Relaxed structures from a DFT study of cleavage through a sheet of Sc on Ru sites in the (0001) plane of Ru (P63/mmc); 3.95 Sc per nm² or 1 per 4 primitive cells of the plane, neutral cell, cut between atomic planes 2.13 Å apart

They can include metastable forms, forms that only their symmetry keeps from distorting, and reference structures, such as a clean host or a free molecule. Many lattices were held, and may come from another functional. Learned potentials proposed many of the starting structures, and made any amorphous part.

A slab (31 Ru and 1 Sc atoms), relaxed in r2SCAN with the first 8 atoms held:
32
Lattice="5.4084 0 0 2.7042 4.6838 0 0 0 27.4" pbc="T T F"
Ru 1.353 0.78 12.641
Ru 4.057 0.78 12.641
Ru 2.705 3.122 12.641
Ru 5.409 3.122 12.641
Ru 2.705 1.561 14.771
Ru 5.409 1.561 14.771
Ru 4.057 3.903 14.771
Ru 6.761 3.903 14.771
Ru 2.699 1.565 6.329
Ru 5.415 1.565 6.329
Ru 4.057 3.903 6.339
Ru 6.761 3.896 6.329
Ru 1.353 0.779 8.37
Ru 4.057 0.78 8.383
Ru 2.706 3.123 8.37
Ru 5.408 3.123 8.37
Ru 2.704 1.562 10.513
Ru 5.41 1.562 10.513
Ru 4.057 3.903 10.52
Ru 6.761 3.902 10.513
Ru 1.353 0.774 16.887
Ru 4.057 0.78 16.908
Ru 2.711 3.126 16.887
Ru 5.403 3.126 16.887
Ru 2.722 1.551 19.012
Ru 5.392 1.551 19.012
Ru 4.057 3.903 19.043
Ru 6.761 3.923 19.012
Ru 1.353 0.791 21.075
Ru 2.696 3.117 21.075
Ru 5.418 3.117 21.075
Sc 4.057 0.78 21.58

A periodic cell of the crystal with a sheet of the guest (Ru31Sc), relaxed in r2SCAN:
{"group": "P-6m2", "cell": {"a": 5.408, "c": 17.14}, "sites": [["Ru", "1d", "1/3", "2/3", 0.5], ["Ru", "2g", 0, 0, 0.123], ["Ru", "2g", 0, 0, 0.3756], ["Ru", "2h", "1/3", "2/3", 0.2507], ["Ru", "3j", 0.3316, 0.1658, 0], ["Ru", "3k", 0.3326, 0.1663, 0.5], ["Ru", "6n", 0.0005, 0.5002, 0.3761], ["Ru", "6n", 0.3292, 0.1646, 0.2529], ["Ru", "6n", 0.5028, 0.0055, 0.1303], ["Sc", "1c", "1/3", "2/3", 0]]}
